Relaxed structures: Pnma MoO3(100) on Fm-3m CaF2(111)

5 cells of MoO3(100) on 6 of CaF2(111), with [010] along [10-1]; the film is strained by +4.1% and +2.2% in the plane and −4.2% along its normal. The learned potential PET-MAD placed the film on the substrate, for up to three pairs of terminations. DFT then relaxed up to 6 Å on each side of the interface, with the rest of the substrate held and the rest of the film rigid, and the same atoms of each slab alone.

The interface (36 Ca, 72 F, 30 Mo and 90 O atoms), relaxed in r2SCAN+rVV10:
228
Lattice="3.8374 0 0 0 19.9395 0 0 0 51.84" pbc="T T F"
F 0.004 0.002 6.643
F 1.923 3.325 6.643
F 0.004 6.649 6.643
F 1.923 9.972 6.643
F 0.004 13.295 6.643
F 1.923 16.618 6.643
Ca 1.921 1.106 7.452
Ca 0.002 4.429 7.452
Ca 1.921 7.752 7.452
Ca 0.002 11.076 7.452
Ca 1.921 14.399 7.452
Ca 0.002 17.722 7.452
F 0.004 2.216 8.242
F 1.923 5.539 8.242
F 0.004 8.862 8.242
F 1.923 12.185 8.242
F 0.004 15.509 8.242
F 1.923 18.832 8.242
F 1.919 1.107 9.784
F 0 4.431 9.784
F 1.919 7.754 9.784
F 0 11.077 9.784
F 1.919 14.4 9.784
F 0 17.724 9.784
Ca 3.834 2.215 10.568
Ca 1.915 5.538 10.568
Ca 3.834 8.861 10.568
Ca 1.915 12.185 10.568
Ca 3.834 15.508 10.568
Ca 1.915 18.831 10.568
F 0 -0.002 11.357
F 1.919 3.322 11.357
F 0 6.645 11.357
F 1.919 9.968 11.357
F 0 13.291 11.357
F 1.919 16.615 11.357
F 0 2.216 12.928
F 1.919 5.539 12.928
F 0 8.862 12.928
F 1.919 12.185 12.928
F 0 15.508 12.928
F 1.919 18.832 12.928
Ca 0 0 13.711
Ca 1.919 3.323 13.711
Ca 0 6.646 13.711
Ca 1.919 9.97 13.711
Ca 0 13.293 13.711
Ca 1.919 16.616 13.711
F 1.919 1.108 14.494
F 0 4.431 14.494
F 1.919 7.754 14.494
F 0 11.077 14.494
F 1.919 14.401 14.494
F 0 17.724 14.494
F 0 0 16.061
F 1.919 3.323 16.061
F 0 6.646 16.061
F 1.919 9.97 16.061
F 0 13.293 16.061
F 1.919 16.616 16.061
Ca 1.919 1.108 16.844
Ca 0 4.431 16.844
Ca 1.919 7.754 16.844
Ca 0 11.077 16.844
Ca 1.919 14.401 16.844
Ca 0 17.724 16.844
F 0 2.216 17.628
F 1.919 5.539 17.628
F 0 8.862 17.628
F 1.919 12.185 17.628
F 0 15.508 17.628
F 1.919 18.832 17.628
F 1.919 1.093 19.201
F 3.837 4.416 19.185
F 1.918 7.753 19.176
F 0.001 11.092 19.183
F 1.917 14.415 19.198
F 0 17.724 19.208
Ca 0.001 8.864 19.945
Ca 3.836 2.204 19.987
Ca 1.917 5.528 19.956
Ca 1.918 12.196 19.966
Ca 3.836 15.517 19.997
Ca 1.92 18.83 20.007
F 3.834 6.644 20.717
F 1.922 9.977 20.721
F 1.918 3.313 20.759
F 3.834 13.302 20.767
F 1.917 16.618 20.806
F 0.002 19.932 20.801
F 0.011 8.861 22.247
F 0.003 2.222 22.321
F 1.907 5.543 22.262
F 1.91 12.177 22.291
F 0 15.501 22.349
F 1.919 18.834 22.364
Ca 0.015 6.659 23.031
Ca 1.908 9.957 23.034
Ca 1.896 3.348 23.095
Ca 0.007 13.267 23.099
Ca 0.02 0.012 23.156
Ca 1.903 16.603 23.157
F 3.781 4.487 23.835
F 1.971 7.755 23.79
F 3.797 11.023 23.832
F 1.959 1.162 23.919
F 1.944 14.344 23.913
F 3.81 17.722 23.951
O 1.136 3.796 26.089
O 0.78 7.845 26.112
O 1.046 11.889 26.109
O 0.974 15.853 26.087
O 0.829 19.778 26.077
Mo 0.998 3.607 27.742
Mo 0.957 15.609 27.739
Mo 0.917 19.579 27.733
Mo 0.915 7.601 27.755
Mo 0.974 11.614 27.752
O 0.957 1.883 27.923
O 0.946 5.872 27.897
O 0.959 9.884 27.892
O 0.953 13.884 27.912
O 0.947 17.856 27.925
O 2.908 3.902 28.208
O 2.836 7.893 28.224
O 2.892 11.899 28.223
O 2.874 15.893 28.208
O 2.845 19.867 28.199
O 0.935 0.03 29.979
O 0.977 4.018 29.977
O 0.929 8.013 29.978
O 0.966 12.007 29.98
O 0.955 15.991 29.981
O 2.868 2.044 30.266
O 2.879 6.031 30.267
O 2.862 10.026 30.27
O 2.879 14.019 30.271
O 2.868 18.003 30.269
Mo 2.854 0.322 30.446
Mo 2.895 4.311 30.446
Mo 2.848 8.306 30.447
Mo 2.884 12.299 30.447
Mo 2.873 16.281 30.447
O 2.871 0.101 32.103
O 2.871 4.089 32.103
O 2.871 8.077 32.103
O 2.871 12.065 32.103
O 2.871 16.052 32.103
O 0.953 2.097 32.601
O 0.953 6.085 32.601
O 0.953 10.073 32.601
O 0.953 14.061 32.601
O 0.953 18.049 32.601
Mo 0.953 2.314 34.265
Mo 0.953 6.302 34.265
Mo 0.953 10.29 34.265
Mo 0.953 14.278 34.265
Mo 0.953 18.266 34.265
O 0.952 0.043 34.451
O 0.952 4.031 34.451
O 0.952 8.019 34.451
O 0.952 12.007 34.451
O 0.952 15.995 34.451
O 2.873 2.029 34.728
O 2.873 6.017 34.728
O 2.873 10.005 34.728
O 2.873 13.993 34.728
O 2.873 17.981 34.728
O 0.958 1.935 36.498
O 0.958 5.923 36.498
O 0.958 9.911 36.498
O 0.958 13.899 36.498
O 0.958 17.887 36.498
O 2.877 3.921 36.791
O 2.877 7.909 36.791
O 2.877 11.897 36.791
O 2.877 15.885 36.791
O 2.877 19.873 36.791
Mo 2.879 1.651 36.96
Mo 2.879 5.638 36.96
Mo 2.879 9.626 36.96
Mo 2.879 13.614 36.96
Mo 2.879 17.602 36.96
O 2.878 1.86 38.623
O 2.878 5.848 38.623
O 2.878 9.836 38.623
O 2.878 13.824 38.623
O 2.878 17.812 38.623
O 0.959 3.859 39.129
O 0.959 7.847 39.129
O 0.959 11.835 39.129
O 0.959 15.823 39.129
O 0.959 19.811 39.129
Mo 0.961 3.644 40.79
Mo 0.961 7.632 40.79
Mo 0.961 11.62 40.79
Mo 0.961 15.608 40.79
Mo 0.961 19.596 40.79
O 0.951 1.922 40.971
O 0.951 5.91 40.971
O 0.951 9.898 40.971
O 0.951 13.886 40.971
O 0.951 17.874 40.971
O 2.869 3.933 41.255
O 2.869 7.92 41.255
O 2.869 11.908 41.255
O 2.869 15.896 41.255
O 2.869 19.884 41.255
O 0.951 0.035 43.035
O 0.951 4.022 43.035
O 0.951 8.01 43.035
O 0.951 11.998 43.035
O 0.951 15.986 43.035
O 2.871 2.052 43.34
O 2.871 6.04 43.34
O 2.871 10.028 43.34
O 2.871 14.016 43.34
O 2.871 18.003 43.34
Mo 2.871 0.324 43.509
Mo 2.871 4.311 43.509
Mo 2.871 8.299 43.509
Mo 2.871 12.287 43.509
Mo 2.871 16.275 43.509
O 2.867 0.09 45.159
O 2.867 4.078 45.159
O 2.867 8.066 45.159
O 2.867 12.054 45.159
O 2.867 16.042 45.159

The strained slab of Pnma MoO3(100) alone (30 Mo and 90 O atoms), relaxed in r2SCAN+rVV10:
120
Lattice="3.8374 0 0 0 19.9395 0 0 0 33.6" pbc="T T F"
O 0.956 3.844 7.33
O 0.956 7.834 7.33
O 0.956 11.823 7.33
O 0.956 15.813 7.33
O 0.956 19.794 7.324
Mo 0.956 3.621 8.981
Mo 0.956 7.608 8.981
Mo 0.956 11.596 8.981
Mo 0.956 15.585 8.98
Mo 0.956 19.573 8.977
O 0.956 17.845 9.147
O 0.956 1.894 9.153
O 0.956 5.882 9.152
O 0.956 9.87 9.153
O 0.956 13.858 9.153
O 2.875 3.91 9.448
O 2.875 7.898 9.448
O 2.875 11.885 9.449
O 2.875 15.873 9.448
O 2.875 19.862 9.445
O 0.956 0.034 11.219
O 0.956 4.021 11.223
O 0.956 8.008 11.222
O 0.956 11.996 11.222
O 0.956 15.983 11.221
O 2.874 2.046 11.508
O 2.875 6.033 11.509
O 2.875 10.02 11.508
O 2.875 14.008 11.508
O 2.875 17.997 11.506
Mo 2.876 0.324 11.686
Mo 2.875 4.312 11.687
Mo 2.875 8.3 11.687
Mo 2.875 12.288 11.687
Mo 2.875 16.276 11.687
O 2.875 0.098 13.344
O 2.875 4.087 13.344
O 2.875 8.074 13.344
O 2.875 12.062 13.344
O 2.875 16.05 13.344
O 0.956 2.095 13.842
O 0.956 6.083 13.842
O 0.956 10.071 13.842
O 0.956 14.059 13.842
O 0.956 18.047 13.842
Mo 0.957 2.312 15.506
Mo 0.957 6.3 15.506
Mo 0.957 10.288 15.506
Mo 0.957 14.276 15.506
Mo 0.957 18.264 15.506
O 0.956 0.041 15.692
O 0.956 4.029 15.692
O 0.956 8.017 15.692
O 0.956 12.005 15.692
O 0.956 15.992 15.692
O 2.877 2.027 15.968
O 2.877 6.015 15.968
O 2.877 10.003 15.968
O 2.877 13.991 15.968
O 2.877 17.979 15.968
O 0.961 1.933 17.739
O 0.961 5.921 17.739
O 0.961 9.909 17.739
O 0.961 13.897 17.739
O 0.961 17.885 17.739
O 2.881 3.919 18.032
O 2.881 7.907 18.032
O 2.881 11.895 18.032
O 2.881 15.882 18.032
O 2.881 19.87 18.032
Mo 2.883 1.648 18.201
Mo 2.883 5.636 18.201
Mo 2.883 9.624 18.201
Mo 2.883 13.612 18.201
Mo 2.883 17.6 18.201
O 2.882 1.858 19.864
O 2.882 5.846 19.864
O 2.882 9.834 19.864
O 2.882 13.822 19.864
O 2.882 17.81 19.864
O 0.963 3.857 20.37
O 0.963 7.845 20.37
O 0.963 11.832 20.37
O 0.963 15.82 20.37
O 0.963 19.808 20.37
Mo 0.965 3.642 22.03
Mo 0.965 7.63 22.03
Mo 0.965 11.618 22.03
Mo 0.965 15.606 22.03
Mo 0.965 19.594 22.03
O 0.955 1.92 22.212
O 0.955 5.908 22.212
O 0.955 9.896 22.212
O 0.955 13.884 22.212
O 0.955 17.872 22.212
O 2.873 3.93 22.496
O 2.873 7.918 22.496
O 2.873 11.906 22.496
O 2.873 15.894 22.496
O 2.873 19.882 22.496
O 0.955 0.032 24.276
O 0.955 4.02 24.276
O 0.955 8.008 24.276
O 0.955 11.996 24.276
O 0.955 15.984 24.276
O 2.875 2.05 24.581
O 2.875 6.038 24.581
O 2.875 10.025 24.581
O 2.875 14.013 24.581
O 2.875 18.001 24.581
Mo 2.875 0.321 24.75
Mo 2.875 4.309 24.75
Mo 2.875 8.297 24.75
Mo 2.875 12.285 24.75
Mo 2.875 16.273 24.75
O 2.871 0.088 26.4
O 2.871 4.076 26.4
O 2.871 8.064 26.4
O 2.871 12.052 26.4
O 2.871 16.04 26.4
